Relaxed structures from a DFT study of these cases:
- Cu on Ga's site with added H near the interface of amorphous Al2O3 on amorphous InGaZnO4
- Cu on Ga's site near the interface of amorphous Al2O3 on amorphous InGaZnO4

They can include metastable forms and reference structures, such as a clean host or a free molecule. Learned potentials proposed many of the starting structures, and made any amorphous part.

A periodic cell (Al52CuGa19HIn20O158Zn20, charge -1), relaxed in r2SCAN:
271
Lattice="11 0 0 0 11 0 0 0 25.6374" pbc="T T T"
O 7.573 9.476 0.213
O 0.285 9.914 0.23
Ga 8.293 3.744 0.299
In 2.559 3.942 0.475
Zn 6.94 0.247 0.675
Zn 3.557 0.535 0.683
O 5.708 7.179 0.658
In 9.41 9.087 1.045
Ga 5.683 5.29 1.067
O 8.954 5.324 1.078
In 3.571 7.504 1.074
O 1.383 7.712 1.125
O 5.835 3.221 1.165
In 10.935 6.142 1.165
O 3.829 5.378 1.29
O 3.067 2.203 1.626
O 9.074 2.658 1.598
Zn 10.975 2.888 1.632
O 3.34 9.799 1.577
O 0.395 0.967 1.729
Zn 1.464 9.632 1.841
O 0.91 4.47 2.164
O 5.803 0.278 2.325
O 8.783 10.593 2.449
O 9.623 7.532 2.526
Ga 5.788 2.105 2.563
O 6.379 5.537 2.855
Zn 8.429 5.8 2.94
Ga 10.359 0.291 3.075
O 4.274 7.681 3.077
Ga 2.819 2.015 3.421
Zn 8.838 2.861 3.501
O 0.381 9.713 3.483
In 4.253 9.863 3.482
O 1.039 6.719 3.694
O 7.151 2.067 3.809
O 4.575 2.662 3.87
Zn 4.968 4.675 3.967
Ga 1.311 4.872 3.953
Ga 10.707 7.968 3.972
O 2.862 0.337 4.107
In 7.368 10.905 4.128
O 9.331 4.543 4.237
O 1.597 2.995 4.335
Zn 2.868 7.103 4.292
In 6.02 7.308 4.268
O 6.021 9.367 4.417
O 10.081 1.447 4.471
O 3.177 5.166 4.53
O 7.903 6.888 5.011
Zn 1.583 10.166 5.033
O 2.952 8.829 5.121
Ga 5.673 2.392 5.5
O 6.144 4.2 5.513
O 8.739 10.04 5.485
Zn 0.074 2.949 5.635
O 10.619 8.114 5.766
O 6.52 0.842 5.911
O 0.812 4.903 5.865
In 8.263 4.977 5.952
O 5 6.82 6.068
In 2.741 4.02 6.345
In 9.757 0.52 6.484
O 4.077 2.294 6.537
In 8.632 8.229 6.638
Zn 0.266 6.53 6.724
O 0.805 10.72 6.722
In 3.874 8.294 6.946
O 9.671 2.605 6.987
Zn 2.662 0.919 7.09
O 1.425 2.507 7.132
Zn 5.614 5.383 7.31
O 4.092 10.401 7.285
O 9.39 6.279 7.367
O 1.734 7.663 7.589
In 6.309 10.809 7.679
O 7.408 4.415 7.768
O 6.988 8.8 7.855
Ga 0.805 9.271 7.917
O 3.962 4.491 7.953
O 8.395 0.392 8.12
In 8.061 2.538 8.482
Ga 4.365 2.711 8.49
O 6.045 1.887 8.553
O 10.089 9.013 8.593
In 0.226 3.014 8.796
Zn 8.505 5.5 8.999
O 3.249 1.206 9.088
O 5.881 6.141 9.13
O 4.122 8.355 9.069
Ga 3.804 10.27 9.188
O 1.909 9.794 9.34
O 10.866 1.093 9.543
Zn 2.318 7.412 9.517
O 9.415 3.781 9.61
In 6.215 8.12 9.744
O 5.593 10.477 9.805
O 1.727 3.798 9.953
In 9.275 10.879 9.969
Ga 10.012 7.865 10.12
Zn 1.561 0.504 10.151
O 8.362 7.015 10.207
O 4.589 3.369 10.309
Ga 4.74 5.279 10.288
O 0.515 6.893 10.343
Zn 6.027 1.387 10.508
O 8.013 1.495 10.567
O 3.17 6.194 10.695
Ga 2.937 2.932 11.125
O 9.747 9.345 11.278
In 1.353 5.296 11.542
H 3.531 8.855 11.465
O 2.166 1.375 11.706
In 9.216 2.804 11.669
O 5.751 5.716 11.836
O 3.296 9.734 11.81
Zn 7.684 6.219 11.939
O 5.98 8.573 11.86
O 0.001 3.671 12.136
O 5.248 1.251 12.246
Zn 5.206 10.338 12.275
O 8.264 4.487 12.447
O 2.898 4.094 12.526
Cu 4.542 6.978 12.464
O 10.149 1.115 12.793
Ga 0.973 1.329 13.085
Ga 9.775 8.906 13.082
O 8.309 7.703 13.227
Zn 4.387 4.779 13.414
O 0.546 8.31 13.389
Ga 2.298 9.199 13.368
O 3.167 7.536 13.511
O 0.696 5.576 13.623
Ga 5.97 2.016 13.711
Ga 6.636 8.375 13.686
O 7.82 2.177 13.843
Al 0.012 4.002 13.875
O 5.915 3.82 14.024
O 1.516 10.804 13.972
Al 7.792 4.049 14.081
O 6.287 10.157 14.062
O 0.994 2.627 14.365
Al 0.711 6.988 14.581
O 9.492 9.92 14.572
In 9.335 1.036 14.807
O 9.512 3.9 14.854
O 7.47 5.569 15.053
O 3.134 9.304 15.181
O 4.124 5.734 15.314
Al 3.631 7.557 15.322
O 5.766 7.621 15.257
O 5.333 1.437 15.393
O 10.244 7.223 15.531
Al 1.942 10.473 15.709
Al 6.208 10.908 15.656
Al 5.823 5.726 15.83
O 1.974 6.796 15.761
O 3.083 3.426 15.852
Al 8.7 6.47 16.002
Al 9.855 8.95 16.014
Al 1.403 2.561 16.122
Al 2.498 5.086 16.116
O 7.844 0.287 16.237
O 2.245 1.038 16.341
O 10.536 1.889 16.446
Al 4.605 2.76 16.421
O 0.717 4.285 16.41
O 8.245 8.206 16.393
O 0.454 9.682 16.408
Al 9.85 3.595 16.681
O 5.736 4.118 16.769
O 5.561 9.759 16.813
Al 6.553 8.223 16.936
O 8.067 2.82 17.209
O 8.934 5.162 17.202
O 3.961 7.693 17.297
O 6.628 6.393 17.395
Al 7.28 4.344 17.606
O 2.721 10.191 17.735
Al 7.906 1.167 17.77
Al 4.194 9.338 17.835
O 4.298 1.945 17.944
O 2.61 5.246 17.888
O 1.535 2.561 18.131
Al 0.971 9.591 18.125
Al 2.634 1.072 18.178
Al 2.756 6.91 18.352
O 10.276 3.499 18.532
Al 1.131 4.346 18.487
O 1.381 7.957 18.588
O 10.196 9.096 18.622
O 6.495 0.553 18.657
Al 10.886 1.81 18.717
O 6.774 8.516 18.723
O 9.32 0.829 18.773
O 0.851 0.209 18.88
O 0.099 5.765 18.858
Al 7.208 6.795 19.149
Al 9.456 5.046 19.223
O 7.464 4.732 19.33
Al 10.688 7.439 19.293
O 8.937 6.83 19.379
Al 5.122 1.519 19.479
O 4.565 9.359 19.631
Al 9.48 10.318 19.677
Al 6.391 9.984 19.785
O 3.345 0.897 19.913
O 3.47 6.778 19.969
O 1.843 4.287 20.306
O 5.957 6.399 20.357
O 0.426 1.914 20.509
O 5.989 2.806 20.461
O 7.99 10.196 20.529
Al 4.856 7.777 20.749
Al 0.964 0.2 20.758
Al 6.158 4.629 20.771
O 5.576 0.356 20.891
O 2.062 9.761 20.862
O 9.78 4.704 20.955
Al 2.944 5.479 21.029
O 0.116 7.464 21.018
Al 3.757 10.468 20.956
O 10.429 10.379 21.12
Al 1.311 3.044 21.446
O 6.207 8.781 21.478
O 4.373 4.576 21.616
Al 6.597 1.662 21.815
Al 0.077 5.772 21.82
Al 1.672 8.169 21.777
O 3.627 8.279 22.016
Al 7.594 9.621 22.146
O 8.262 2.338 22.245
O 1.853 6.288 22.166
O 7.187 4.855 22.296
Al 8.866 4.19 22.385
O 2.691 2.461 22.478
O 1.005 0.443 22.574
O 0.471 3.999 22.642
O 3.872 10.944 22.768
Al 4.141 3.375 22.898
Al 10.607 10.231 22.897
O 6.996 0.108 23.027
O 9.056 9.073 23.008
O 5.61 2.406 23.123
O 9.799 5.932 23.103
Al 2.476 0.871 23.313
O 0.761 8.839 23.283
O 5.025 6.439 23.604
Al 4.147 7.91 23.636
Al 6.577 5.755 23.702
Al 5.352 10.828 23.745
Al 9.28 7.454 23.765
Al 8.693 1.711 23.864
O 9.989 0.528 24.201
O 9.312 3.536 24.192
O 7.581 7.154 24.195
Al 0.093 3.95 24.324
O 5.36 9.123 24.259
O 4.049 3.477 24.668
O 2.831 8.043 24.767
O 2.156 0.555 24.976
Al 5.706 2.649 25.011
Al 1.046 8.386 25.014
O 6.684 4.597 25.085
O 5.196 0.815 25.226
O 7.498 1.956 25.176
O 0.986 5.163 25.212
O 10.259 7.663 25.236
Al 6.559 8.213 25.201
O 0.581 2.587 25.337
Al 0.445 0.75 25.498

A periodic cell (Al52CuGa19HIn20O158Zn20, charge +3), relaxed in r2SCAN:
271
Lattice="11 0 0 0 11 0 0 0 25.6374" pbc="T T T"
O 0.268 9.895 0.246
Ga 8.3 3.703 0.306
O 7.572 9.431 0.26
In 2.561 3.891 0.472
Zn 6.928 0.207 0.628
Zn 3.522 0.516 0.627
O 5.723 7.15 0.741
Ga 5.672 5.221 1.03
O 8.984 5.257 1.133
In 10.944 6.104 1.083
In 3.53 7.435 1.088
O 1.368 7.691 1.129
In 9.423 9.043 1.054
O 5.822 3.121 1.168
O 3.829 5.321 1.31
O 3.348 9.787 1.53
O 3.071 2.154 1.637
O 9.085 2.585 1.578
Zn 10.984 2.871 1.648
O 0.416 0.947 1.753
Zn 1.482 9.621 1.817
O 0.925 4.466 2.179
O 5.853 0.164 2.381
O 9.746 7.474 2.509
O 8.841 10.489 2.542
Ga 5.771 2.014 2.565
O 6.408 5.358 2.799
Zn 8.584 5.723 3.002
Ga 10.414 0.238 3.104
O 4.255 7.685 3.072
Ga 2.794 1.953 3.419
Zn 8.789 2.777 3.441
In 4.284 9.849 3.391
O 0.498 9.707 3.523
O 7.128 1.99 3.834
O 1.268 6.766 3.782
O 4.569 2.567 3.9
Zn 5.012 4.558 3.939
Ga 1.453 4.904 3.909
In 6.125 7.18 3.895
Ga 10.872 7.94 3.899
In 7.379 10.854 4.142
O 2.928 0.298 4.152
O 9.416 4.36 4.312
O 1.661 2.987 4.398
O 10.121 1.434 4.478
O 6.024 9.239 4.511
O 3.274 5.109 4.58
Zn 3.062 7.083 4.563
O 7.958 6.72 4.793
Zn 1.703 10.078 5.08
O 3.163 8.859 5.282
Ga 5.639 2.273 5.5
Zn 10.921 3.142 5.465
O 6.175 4.064 5.518
O 8.72 10.098 5.57
O 10.578 8.098 5.683
O 0.846 4.912 5.817
O 5.154 6.729 5.804
O 6.453 0.732 5.944
In 8.265 4.785 5.982
In 2.725 3.948 6.31
In 9.835 0.619 6.446
In 8.566 8.149 6.359
In 4.953 8.674 6.389
Zn 0.098 6.463 6.592
O 4.053 2.231 6.65
O 0.853 10.687 6.752
O 9.626 2.816 6.965
Zn 2.462 0.988 7.096
Zn 5.672 5.362 7.083
O 1.377 2.597 7.252
O 9.213 6.273 7.298
O 6.834 8.7 7.539
O 4.453 10.347 7.47
O 1.387 7.449 7.685
O 7.295 4.381 7.838
In 6.6 10.844 7.811
O 4.045 4.502 7.923
Ga 0.714 9.149 7.928
O 8.567 0.601 8.094
Ga 4.407 2.557 8.559
In 8.003 2.608 8.641
O 10.002 9.098 8.685
O 6.018 1.699 8.841
In 0.07 3.16 8.756
Zn 8.385 5.59 9.007
Ga 3.559 10.217 9.045
O 3.2 1.11 9.069
O 5.956 6.267 9.051
Zn 1.657 6.348 9.18
O 1.777 9.849 9.288
Ga 4.541 5.305 9.617
O 9.362 3.943 9.693
In 6.479 8.167 9.735
O 10.77 1.338 9.803
O 4.44 8.817 9.792
O 1.516 4.281 9.932
O 7.008 10.194 9.958
In 9.181 10.91 10.025
Zn 1.471 0.618 10.074
O 3.27 6.447 10.222
Ga 9.929 8.016 10.215
O 4.387 3.54 10.256
O 8.296 7.107 10.293
O 0.223 6.789 10.447
O 8.045 1.634 10.638
Zn 6.263 0.872 10.776
Ga 2.749 3.361 11.114
Cu 3.45 8.048 11.075
O 9.849 9.459 11.398
O 2.189 1.648 11.645
In 9.256 2.85 11.745
In 0.897 5.439 11.832
O 3.062 9.67 11.825
O 5.121 1.334 12.22
Zn 7.885 6.368 12.165
O 5.568 7.806 12.207
O 5.829 6.333 12.315
O 0.078 3.564 12.391
O 2.826 4.58 12.487
O 8.343 4.591 12.476
O 2.468 7.32 12.466
Zn 3.561 0.381 12.599
O 10.114 1.035 12.84
H 3.007 6.609 12.845
Ga 0.872 1.476 12.997
Zn 4.533 4.998 13.242
O 8.204 7.978 13.241
Ga 9.659 9.164 13.219
Ga 2.046 9.118 13.29
O 0.373 8.403 13.596
Ga 5.966 2.051 13.663
O 7.793 2.204 13.714
O 0.175 5.703 13.756
Ga 6.496 8.526 13.756
O 1.897 10.985 13.798
O 5.933 3.902 13.88
Al 7.801 4.084 14.07
O 6.281 10.274 14.058
Al 0.035 4.01 14.251
O 1.025 2.541 14.416
Al 0.493 7.059 14.775
O 9.527 10.049 14.792
In 9.286 1.142 14.869
O 9.407 3.668 14.945
O 3.118 9.097 14.88
O 7.544 5.641 15.021
O 4.169 5.797 15.169
O 5.307 1.507 15.334
O 5.7 7.668 15.298
O 2.04 6.786 15.515
Al 3.732 7.553 15.54
Al 6.19 10.972 15.648
Al 5.882 5.749 15.745
Al 2.141 10.462 15.653
O 3.117 3.468 15.816
O 10.221 7.294 15.91
O 0.705 4.328 16.043
Al 2.466 5.088 16.029
Al 1.462 2.558 16.135
Al 8.598 6.572 16.196
O 7.785 0.412 16.259
O 2.352 1.051 16.297
Al 9.865 9.067 16.29
O 0.628 9.693 16.283
Al 4.622 2.805 16.403
O 8.173 8.347 16.383
O 10.581 1.897 16.567
O 5.767 4.17 16.688
Al 9.752 3.54 16.768
O 5.507 9.797 16.783
Al 6.534 8.295 16.941
O 8.921 5.137 17.229
O 8.046 2.832 17.34
O 6.716 6.431 17.33
O 3.933 7.695 17.353
Al 7.25 4.367 17.644
O 2.818 10.17 17.583
Al 7.872 1.167 17.84
O 2.51 5.287 17.8
O 4.356 2.005 17.934
Al 4.263 9.341 17.934
O 1.595 2.631 18.05
Al 1.07 9.633 18.003
Al 2.696 1.111 18.14
Al 2.716 6.898 18.416
O 10.169 9.159 18.353
O 10.355 3.54 18.525
O 1.379 8.008 18.547
Al 10.912 1.795 18.61
Al 1.168 4.342 18.641
O 6.473 0.515 18.687
O 6.676 8.518 18.726
O 0.945 0.223 18.779
O 9.337 0.821 18.758
O 0.132 5.79 18.856
Al 9.464 5.093 19.194
Al 7.193 6.811 19.168
Al 10.707 7.474 19.225
O 7.443 4.81 19.342
O 8.947 6.903 19.271
Al 5.144 1.544 19.49
Al 9.478 10.293 19.611
O 4.54 9.361 19.693
Al 6.379 9.982 19.848
O 3.379 0.903 19.857
O 3.447 6.746 19.991
O 1.876 4.261 20.34
O 0.47 1.904 20.404
O 5.943 6.418 20.38
O 6.013 2.825 20.462
O 8.015 10.144 20.506
Al 0.987 0.19 20.688
Al 6.157 4.645 20.814
Al 4.841 7.776 20.797
O 2.103 9.771 20.847
O 5.577 0.377 20.913
O 9.755 4.762 20.915
O 0.124 7.505 20.956
O 10.48 10.31 21.015
Al 3.77 10.518 20.967
Al 2.941 5.473 21.104
Al 1.282 2.995 21.459
O 6.198 8.805 21.486
O 4.38 4.58 21.659
Al 6.614 1.675 21.833
Al 0.036 5.815 21.79
Al 1.676 8.181 21.778
O 3.607 8.207 22.053
O 8.286 2.336 22.243
O 1.791 6.274 22.172
Al 7.611 9.615 22.151
O 7.204 4.849 22.313
Al 8.904 4.194 22.384
O 0.983 0.476 22.496
O 2.68 2.459 22.486
O 0.363 3.931 22.609
Al 10.617 10.23 22.839
O 3.862 10.933 22.769
Al 4.141 3.354 22.921
O 7.005 0.093 23.025
O 9.078 9.065 22.981
O 5.615 2.392 23.131
O 9.783 5.939 23.079
Al 2.447 0.852 23.291
O 0.78 8.865 23.267
Al 6.594 5.728 23.73
O 5.036 6.409 23.682
Al 4.144 7.875 23.674
Al 5.354 10.789 23.735
Al 9.268 7.452 23.76
Al 8.706 1.697 23.862
O 10.006 0.512 24.172
O 9.305 3.528 24.221
O 7.583 7.139 24.223
Al 0.095 3.895 24.317
O 5.362 9.092 24.275
O 4.053 3.431 24.688
O 2.817 8.01 24.783
O 2.117 0.513 24.943
Al 5.708 2.592 25.016
Al 1.042 8.386 25.003
O 6.692 4.56 25.114
O 5.198 0.765 25.229
O 7.502 1.911 25.172
O 1.01 5.111 25.178
O 10.271 7.644 25.212
Al 6.545 8.175 25.238
O 0.582 2.557 25.358
Al 0.422 0.723 25.503

A periodic cell (Al52CuGa19HIn20O158Zn20, charge +3), relaxed in r2SCAN:
271
Lattice="11 0 0 0 11 0 0 0 25.6374" pbc="T T T"
Ga 8.308 3.696 0.308
O 7.578 9.417 0.273
O 0.277 9.893 0.254
In 2.571 3.884 0.457
Zn 6.928 0.195 0.614
Zn 3.534 0.507 0.609
O 5.756 7.141 0.78
Ga 5.681 5.202 1.039
O 8.991 5.249 1.146
In 10.947 6.1 1.057
In 3.543 7.425 1.083
O 1.378 7.682 1.127
In 9.433 9.036 1.057
O 5.839 3.107 1.174
O 3.837 5.316 1.3
O 3.361 9.785 1.524
O 3.102 2.146 1.625
O 9.091 2.578 1.587
Zn 10.99 2.874 1.65
O 0.433 0.951 1.761
Zn 1.498 9.61 1.811
O 0.931 4.48 2.164
O 5.869 0.158 2.382
O 9.768 7.466 2.519
Ga 5.779 2.005 2.575
O 8.867 10.475 2.561
O 6.419 5.319 2.819
Zn 8.621 5.712 3.022
Ga 10.438 0.235 3.111
O 4.263 7.686 3.072
Ga 2.808 1.935 3.4
Zn 8.773 2.773 3.441
In 4.303 9.845 3.379
O 0.524 9.703 3.525
O 1.312 6.773 3.813
In 6.156 7.171 3.844
O 7.126 1.971 3.868
O 4.58 2.553 3.917
Ga 1.492 4.906 3.882
Ga 10.904 7.936 3.897
Zn 5.056 4.54 4.002
In 7.404 10.843 4.146
O 2.942 0.287 4.159
O 1.668 2.986 4.342
O 9.399 4.344 4.328
O 10.121 1.418 4.495
O 6.062 9.221 4.478
O 3.299 5.09 4.585
Zn 3.118 7.072 4.595
O 7.969 6.714 4.81
Zn 1.726 10.045 5.085
O 3.209 8.858 5.315
Zn 10.899 3.133 5.411
Ga 5.628 2.224 5.519
O 6.19 4.01 5.603
O 8.728 10.093 5.596
O 10.619 8.108 5.691
O 0.855 4.883 5.789
O 5.177 6.724 5.762
O 6.406 0.66 5.957
In 8.258 4.763 6.025
In 2.703 3.89 6.275
In 5.047 8.681 6.35
In 8.599 8.138 6.372
In 9.828 0.62 6.467
Zn 0.157 6.453 6.545
O 4.02 2.179 6.658
O 0.845 10.631 6.759
O 9.522 2.863 6.935
Zn 2.424 0.952 7.048
O 1.264 2.498 7.083
Zn 5.64 5.402 7.114
O 9.285 6.256 7.273
O 4.493 10.266 7.546
O 6.881 8.698 7.583
O 1.379 7.391 7.756
O 4.004 4.473 7.882
Ga 0.681 9.094 7.927
In 6.6 10.85 7.865
O 7.264 4.534 7.96
O 8.555 0.635 8.124
Ga 4.356 2.541 8.567
In 7.947 2.669 8.653
In 0.061 3.108 8.651
O 9.977 9.077 8.697
O 5.993 1.727 8.857
O 3.134 1.08 9.035
Zn 8.587 5.611 9.006
O 5.546 6.504 8.96
Ga 3.468 10.212 9.021
H 4.288 7.872 9.095
Zn 1.476 6.161 9.191
O 1.722 9.805 9.317
O 9.413 3.939 9.637
Ga 4.356 5.275 9.597
O 1.534 4.194 9.719
O 4.302 8.645 9.716
O 10.747 1.35 9.794
In 6.561 8.167 9.815
O 6.935 10.235 10.016
Zn 1.415 0.569 10.11
In 9.138 10.961 10.073
O 4.271 3.518 10.237
O 8.324 7.088 10.28
Ga 9.963 8.043 10.257
O 3.076 6.364 10.35
O 0.189 6.764 10.545
O 8.055 1.719 10.663
Zn 6.272 0.993 10.864
Ga 2.582 3.337 11.094
Cu 3.411 7.959 11.19
O 9.846 9.499 11.416
O 2.141 1.589 11.638
In 9.429 2.955 11.641
O 3.138 9.664 11.82
O 5.702 7.881 12.048
In 1.175 5.738 12.057
O 5.88 6.403 12.229
Zn 7.965 6.369 12.201
O 5.081 1.458 12.27
O 0.198 3.76 12.323
O 8.341 4.571 12.415
O 2.824 4.475 12.489
Zn 3.594 0.378 12.636
O 2.664 7.308 12.674
O 10.101 1.161 12.821
Ga 0.894 1.388 13.054
Zn 4.396 5.302 13.103
O 8.233 7.992 13.227
Ga 9.693 9.163 13.249
Ga 2.116 9.051 13.305
O 0.392 8.397 13.621
Ga 5.851 2.269 13.717
Ga 6.518 8.534 13.739
O 7.671 2.286 13.78
O 1.91 10.942 13.799
O 5.883 4.163 13.934
O 0.189 5.761 13.868
Al 7.88 4.101 14.039
O 6.247 10.274 14.011
Al 0.09 4.031 14.199
O 1.061 2.552 14.383
In 9.227 1.213 14.848
O 9.545 10.115 14.777
O 9.464 3.637 14.884
Al 0.49 7.116 14.894
O 3.143 9.104 14.917
O 7.625 5.636 14.995
O 4.086 5.78 15.122
O 5.697 7.588 15.199
O 5.26 1.539 15.33
Al 5.854 5.517 15.419
Al 3.739 7.53 15.525
O 2.02 6.825 15.649
Al 6.168 10.986 15.6
Al 2.148 10.443 15.669
O 3.102 3.462 15.84
Al 2.458 5.089 16.043
O 10.185 7.347 15.981
Al 1.456 2.548 16.127
O 0.703 4.309 16.051
O 7.753 0.441 16.227
Al 8.553 6.605 16.246
O 2.349 1.04 16.295
O 8.12 8.409 16.321
Al 9.822 9.118 16.3
O 0.622 9.689 16.278
Al 4.592 2.806 16.444
O 10.589 1.897 16.548
Al 9.798 3.562 16.739
O 5.759 4.165 16.653
O 5.495 9.778 16.719
Al 6.485 8.236 16.886
O 8.973 5.139 17.209
O 8.051 2.864 17.295
O 6.828 6.418 17.307
O 3.984 7.682 17.345
Al 7.26 4.428 17.587
O 2.821 10.16 17.591
Al 7.857 1.201 17.811
O 2.525 5.266 17.817
Al 4.281 9.339 17.913
O 4.34 2.001 17.96
Al 1.065 9.623 17.997
Al 2.684 1.099 18.148
O 1.593 2.616 18.052
O 10.162 9.171 18.344
Al 2.731 6.895 18.39
O 10.364 3.535 18.518
O 1.384 8.001 18.539
Al 10.908 1.794 18.597
Al 1.177 4.33 18.647
O 6.466 0.521 18.668
O 9.323 0.832 18.733
O 6.643 8.512 18.686
O 0.938 0.212 18.775
O 0.147 5.781 18.875
Al 7.204 6.817 19.138
Al 9.467 5.084 19.171
Al 10.712 7.469 19.211
O 7.454 4.801 19.315
O 8.957 6.907 19.252
Al 5.142 1.54 19.5
Al 9.478 10.308 19.597
O 4.539 9.365 19.682
Al 6.379 9.978 19.818
O 3.366 0.898 19.873
O 3.452 6.744 19.977
O 1.888 4.242 20.344
O 0.467 1.896 20.398
O 5.958 6.415 20.36
O 6.019 2.822 20.466
O 8.013 10.131 20.482
Al 0.992 0.186 20.679
Al 6.182 4.645 20.793
Al 4.847 7.769 20.773
O 2.103 9.76 20.849
O 5.584 0.372 20.907
O 9.751 4.769 20.901
O 0.119 7.517 20.949
O 10.474 10.321 21.009
Al 3.771 10.506 20.961
Al 2.948 5.468 21.088
Al 1.282 2.982 21.456
O 6.199 8.797 21.476
O 4.391 4.589 21.662
Al 6.624 1.671 21.828
Al 0.03 5.824 21.761
Al 1.679 8.172 21.767
O 3.617 8.187 22.046
Al 7.615 9.608 22.13
O 8.298 2.33 22.244
O 1.786 6.265 22.152
O 7.217 4.844 22.309
Al 8.923 4.186 22.375
O 0.991 0.471 22.49
O 2.685 2.459 22.493
O 0.336 3.901 22.599
Al 10.622 10.226 22.828
O 3.869 10.92 22.766
Al 4.153 3.354 22.913
O 7.014 0.084 23.014
O 9.079 9.061 22.972
O 5.625 2.386 23.13
O 9.797 5.936 23.074
Al 2.456 0.846 23.284
O 0.784 8.86 23.264
Al 6.608 5.715 23.73
O 5.051 6.407 23.726
Al 4.155 7.869 23.669
Al 5.365 10.777 23.724
Al 9.277 7.45 23.75
Al 8.716 1.693 23.862
O 10.017 0.508 24.175
O 9.31 3.523 24.233
O 7.598 7.125 24.228
Al 0.1 3.886 24.309
O 5.374 9.082 24.28
O 4.069 3.425 24.685
O 2.828 8.01 24.782
O 2.122 0.508 24.937
Al 5.72 2.584 25.012
Al 1.053 8.386 24.998
O 6.702 4.548 25.119
O 5.21 0.755 25.22
O 7.512 1.899 25.173
O 1.021 5.105 25.161
O 10.277 7.644 25.209
Al 6.554 8.156 25.242
O 0.591 2.556 25.364
Al 0.431 0.72 25.501
